Relaxed structures from a DFT study of the fcc Cu(111) / 4 atomic planes of hcp Ru(0001) / fcc Cu(111) junction

They can include metastable forms and reference structures, such as a clean host or a free molecule. Learned potentials proposed many of the starting structures, and made any amorphous part.

The stack (Cu129Ru48), relaxed in r2SCAN under constraints:
177
Lattice="9.2 0 0 -4.6 7.9674 0 0 0 41" pbc="T T F"
Cu 5.308 0.204 6.5
Cu 2.831 0.817 6.5
Cu 0.354 1.43 6.5
Cu 7.077 2.043 6.5
Cu 4.6 2.656 6.5
Cu 2.123 3.269 6.5
Cu -0.354 3.882 6.5
Cu 6.369 4.494 6.5
Cu 3.892 5.107 6.5
Cu 1.415 5.72 6.5
Cu -1.062 6.333 6.5
Cu -3.538 6.946 6.5
Cu 3.185 7.559 6.5
Cu 1.415 0.409 8.551
Cu 8.138 1.021 8.551
Cu 5.662 1.634 8.551
Cu 3.185 2.247 8.551
Cu 0.708 2.86 8.551
Cu -1.769 3.473 8.551
Cu 4.954 4.086 8.551
Cu 2.477 4.699 8.551
Cu 0 5.312 8.551
Cu -2.477 5.925 8.551
Cu 4.246 6.537 8.551
Cu 1.769 7.15 8.551
Cu -0.708 7.763 8.551
Cu 6.731 0.613 10.584
Cu 4.245 1.224 10.589
Cu 1.77 1.827 10.589
Cu -0.703 2.445 10.595
Cu 6.019 3.057 10.596
Cu 3.529 3.67 10.589
Cu 1.055 4.289 10.595
Cu -1.419 4.896 10.613
Cu 5.3 5.501 10.595
Cu 2.816 6.127 10.584
Cu 0.346 6.742 10.595
Cu -2.129 7.341 10.596
Cu 4.598 7.948 10.583
Cu 5.335 0.24 12.622
Cu 2.854 0.821 12.636
Cu 0.37 1.375 12.622
Cu 7.102 2.047 12.646
Cu 4.574 2.669 12.635
Cu 2.113 3.235 12.636
Cu 3.835 5.107 12.624
Cu 1.388 5.733 12.648
Cu -3.549 6.91 12.647
Cu 3.181 7.552 12.634
Cu -0.347 3.864 12.666
Cu 6.348 4.484 12.667
Cu -1.063 6.344 12.667
Cu 1.564 0.301 14.656
Cu 8.179 0.969 14.71
Cu 5.664 1.807 14.655
Cu 0.72 2.666 14.654
Cu -1.802 3.501 14.713
Cu 4.777 4.151 14.657
Cu 2.308 4.607 14.659
Cu -0.027 5.259 14.713
Cu -2.436 5.918 14.714
Cu 4.181 6.51 14.712
Cu 1.779 7.203 14.711
Cu -0.562 7.861 14.655
Ru 3.178 2.237 16.834
Ru 5.461 0.855 16.927
Ru 0.839 0.951 16.927
Ru 7.771 2.239 16.932
Ru 5.52 3.53 16.927
Ru 0.885 3.619 16.923
Ru -1.423 4.891 16.924
Ru 3.233 4.905 16.932
Ru 0.879 6.214 16.93
Ru 5.484 6.225 16.932
Ru -1.474 7.529 16.923
Ru 3.179 7.55 16.941
Ru 3.932 0.914 18.983
Ru 1.65 2.247 18.989
Ru 6.24 2.222 19.034
Ru -0.653 3.562 19.03
Ru 3.946 3.554 18.983
Ru 1.659 4.899 19.027
Ru 6.241 4.886 19.028
Ru -0.657 6.223 19.021
Ru -2.967 7.557 19.031
Ru 8.541 0.908 19.062
Ru 3.946 6.224 19.059
Ru 1.648 7.549 19.054
Ru 0.882 0.917 21.182
Ru 5.459 0.899 21.178
Ru 3.171 2.236 21.18
Ru 7.776 2.239 21.183
Ru 0.881 3.575 21.17
Ru 5.477 3.554 21.183
Ru -1.418 4.894 21.151
Ru 3.186 4.889 21.19
Ru 0.873 6.221 21.161
Ru 5.491 6.214 21.175
Ru -1.424 7.547 21.151
Ru 3.178 7.547 21.193
Ru 3.945 3.558 23.246
Ru 3.884 0.902 23.271
Ru 8.546 0.911 23.292
Ru 6.237 2.191 23.277
Ru 1.611 2.267 23.274
Ru -0.646 3.565 23.284
Ru 6.28 4.842 23.276
Ru 1.668 4.946 23.274
Ru -0.657 6.221 23.276
Ru 3.988 6.232 23.281
Ru -2.965 7.541 23.28
Ru 1.644 7.558 23.286
Cu 7.145 0.559 25.513
Cu -0.28 2.318 25.515
Cu -1.039 4.845 25.515
Cu 0.731 6.604 25.516
Cu -1.671 7.266 25.512
Cu -4.236 7.874 25.514
Cu 4.8 1.199 25.572
Cu 2.301 1.65 25.582
Cu 6.443 3.128 25.576
Cu 1.44 4.034 25.58
Cu 5.583 5.526 25.573
Cu 3.08 5.987 25.582
Cu 3.942 3.596 25.703
Cu 5.737 0.079 27.596
Cu 3.283 0.71 27.621
Cu 0.76 1.336 27.586
Cu 7.474 1.949 27.584
Cu 0.006 3.774 27.6
Cu -2.446 4.447 27.62
Cu 1.782 5.587 27.623
Cu -0.662 6.237 27.601
Cu -3.125 6.89 27.598
Cu 3.587 7.462 27.585
Cu 5.032 2.563 27.658
Cu 2.512 3.146 27.661
Cu 4.277 5.042 27.661
Cu 8.538 0.928 29.649
Cu 1.822 0.328 29.658
Cu 6.07 1.525 29.666
Cu 3.591 2.149 29.678
Cu 1.091 2.766 29.667
Cu -1.385 3.378 29.658
Cu 5.353 3.998 29.678
Cu 2.871 4.602 29.679
Cu 0.388 5.21 29.665
Cu -2.078 5.844 29.664
Cu 4.655 6.46 29.667
Cu 2.178 7.045 29.657
Cu -0.295 7.661 29.664
Cu 7.12 0.512 31.707
Cu 4.643 1.125 31.707
Cu 2.166 1.737 31.707
Cu -0.311 2.35 31.707
Cu 6.412 2.963 31.707
Cu 3.935 3.576 31.707
Cu 1.458 4.189 31.707
Cu -1.019 4.802 31.707
Cu 5.704 5.415 31.707
Cu 3.227 6.028 31.707
Cu 0.75 6.64 31.707
Cu -1.727 7.253 31.707
Cu -4.203 7.866 31.707
Cu 5.704 0.103 33.758
Cu 3.227 0.716 33.758
Cu 0.75 1.329 33.758
Cu 7.473 1.942 33.758
Cu 4.997 2.555 33.758
Cu 2.52 3.167 33.758
Cu 0.043 3.78 33.758
Cu -2.434 4.393 33.758
Cu 4.289 5.006 33.758
Cu 1.812 5.619 33.758
Cu -0.665 6.232 33.758
Cu -3.142 6.845 33.758
Cu 3.581 7.458 33.758

One of the parted halves (Cu65Ru48), relaxed in r2SCAN with the first 26 atoms held:
113
Lattice="9.2 0 0 -4.6 7.9674 0 0 0 41" pbc="T T F"
Cu 5.308 0.204 6.5
Cu 2.831 0.817 6.5
Cu 0.354 1.43 6.5
Cu 7.077 2.043 6.5
Cu 4.6 2.656 6.5
Cu 2.123 3.269 6.5
Cu -0.354 3.882 6.5
Cu 6.369 4.494 6.5
Cu 3.892 5.107 6.5
Cu 1.415 5.72 6.5
Cu -1.062 6.333 6.5
Cu -3.538 6.946 6.5
Cu 3.185 7.559 6.5
Cu 1.415 0.409 8.551
Cu 8.138 1.021 8.551
Cu 5.662 1.634 8.551
Cu 3.185 2.247 8.551
Cu 0.708 2.86 8.551
Cu -1.769 3.473 8.551
Cu 4.954 4.086 8.551
Cu 2.477 4.699 8.551
Cu 0 5.312 8.551
Cu -2.477 5.925 8.551
Cu 4.246 6.537 8.551
Cu 1.769 7.15 8.551
Cu -0.708 7.763 8.551
Cu 6.717 0.599 10.582
Cu 4.257 1.221 10.601
Cu 1.78 1.834 10.59
Cu -0.721 2.45 10.579
Cu 6.002 3.072 10.594
Cu 3.534 3.669 10.61
Cu 1.048 4.273 10.6
Cu -1.436 4.907 10.593
Cu 5.292 5.521 10.603
Cu 2.816 6.105 10.593
Cu 0.348 6.724 10.596
Cu -2.12 7.358 10.595
Cu 4.597 7.963 10.581
Cu 5.314 0.156 12.644
Cu 0.357 1.454 12.593
Cu 7.042 2.028 12.603
Cu -0.418 3.894 12.631
Cu -3.518 6.979 12.64
Cu 3.189 7.519 12.603
Cu 2.863 0.831 12.656
Cu 4.599 2.65 12.678
Cu 2.108 3.269 12.667
Cu 6.33 4.519 12.664
Cu 3.881 5.101 12.677
Cu 1.389 5.682 12.664
Cu -1.074 6.338 12.659
Cu 8.145 0.984 14.559
Cu 1.436 0.564 14.671
Cu 5.631 1.479 14.692
Cu 3.138 2.304 14.742
Cu 0.561 2.954 14.66
Cu -1.93 3.384 14.679
Cu 2.482 4.708 14.747
Cu -0.08 5.31 14.746
Cu -2.469 5.956 14.74
Cu 4.382 6.564 14.689
Cu 1.869 7.054 14.699
Cu -0.703 7.743 14.749
Cu 4.919 4.039 14.755
Ru 3.459 1.09 16.983
Ru 8.061 1.108 17.013
Ru 1.203 2.396 16.99
Ru 5.773 2.469 16.984
Ru 3.471 3.748 16.975
Ru -1.078 3.764 16.99
Ru 1.183 5.087 16.983
Ru 5.763 5.075 16.98
Ru -1.131 6.403 16.988
Ru 3.426 6.402 16.987
Ru -3.458 7.685 16.991
Ru 1.136 7.779 16.987
Ru 1.937 1.086 19.084
Ru 6.531 1.103 19.075
Ru -0.359 2.427 19.071
Ru 4.236 2.424 19.08
Ru 1.934 3.752 19.079
Ru 6.542 3.761 19.081
Ru -0.364 5.088 19.103
Ru 4.234 5.083 19.078
Ru -2.662 6.408 19.098
Ru 1.925 6.413 19.09
Ru -0.368 7.734 19.105
Ru 4.23 7.736 19.071
Ru 3.469 1.099 21.242
Ru 8.07 1.099 21.245
Ru 1.171 2.423 21.239
Ru 5.772 2.428 21.237
Ru -1.128 3.751 21.243
Ru 3.47 3.753 21.235
Ru 1.171 5.081 21.243
Ru 5.769 5.081 21.239
Ru 3.468 6.41 21.239
Ru -3.433 7.736 21.245
Ru 1.171 7.741 21.245
Ru -1.13 6.41 21.252
Ru 1.94 1.098 23.325
Ru 6.541 1.1 23.322
Ru -0.36 2.424 23.321
Ru 4.242 2.429 23.325
Ru 1.941 3.75 23.325
Ru 6.539 3.756 23.325
Ru -0.361 5.08 23.327
Ru 4.236 5.081 23.324
Ru -2.663 6.411 23.328
Ru 1.938 6.408 23.326
Ru -0.359 7.738 23.328
Ru 4.236 7.738 23.322

One of the parted halves (Cu65), relaxed in r2SCAN with the first 26 atoms held:
65
Lattice="9.2 0 0 -4.6 7.9674 0 0 0 41" pbc="T T F"
Cu 6.502 0.32 31.766
Cu 4.026 0.933 31.766
Cu 1.549 1.546 31.766
Cu -0.928 2.159 31.766
Cu 5.795 2.772 31.766
Cu 3.318 3.384 31.766
Cu 0.841 3.997 31.766
Cu -1.636 4.61 31.766
Cu 5.087 5.223 31.766
Cu 2.61 5.836 31.766
Cu 0.133 6.449 31.766
Cu -2.344 7.062 31.766
Cu 4.379 7.675 31.766
Cu 2.61 0.524 33.817
Cu 0.133 1.137 33.817
Cu 6.856 1.75 33.817
Cu 4.379 2.363 33.817
Cu 1.902 2.976 33.817
Cu -0.574 3.589 33.817
Cu 6.149 4.202 33.817
Cu 3.672 4.814 33.817
Cu 1.195 5.427 33.817
Cu -1.282 6.04 33.817
Cu -3.759 6.653 33.817
Cu 2.964 7.266 33.817
Cu 0.487 7.879 33.817
Cu 6.51 0.311 25.653
Cu 4.032 0.925 25.653
Cu 1.554 1.536 25.654
Cu -0.923 2.15 25.651
Cu 5.802 2.763 25.652
Cu 3.323 3.374 25.653
Cu 0.848 3.989 25.654
Cu -1.628 4.601 25.654
Cu 5.093 5.213 25.654
Cu 2.618 5.827 25.653
Cu 0.14 6.44 25.655
Cu -2.337 7.052 25.654
Cu 4.385 7.665 25.652
Cu 2.616 0.516 27.679
Cu 0.138 1.129 27.679
Cu 6.862 1.742 27.678
Cu 4.385 2.356 27.678
Cu 1.908 2.967 27.679
Cu -0.569 3.581 27.679
Cu 6.154 4.193 27.679
Cu 3.677 4.807 27.679
Cu 1.2 5.42 27.679
Cu -1.278 6.032 27.68
Cu -3.755 6.645 27.678
Cu 2.969 7.258 27.678
Cu 0.492 7.871 27.679
Cu 1.197 0.112 29.722
Cu 7.92 0.724 29.723
Cu 5.444 1.338 29.722
Cu 2.967 1.95 29.723
Cu 0.49 2.563 29.723
Cu 7.213 3.176 29.723
Cu 4.736 3.789 29.722
Cu 2.259 4.402 29.723
Cu -0.218 5.015 29.723
Cu -2.695 5.628 29.723
Cu 4.028 6.241 29.723
Cu 1.551 6.854 29.723
Cu -0.926 7.466 29.723
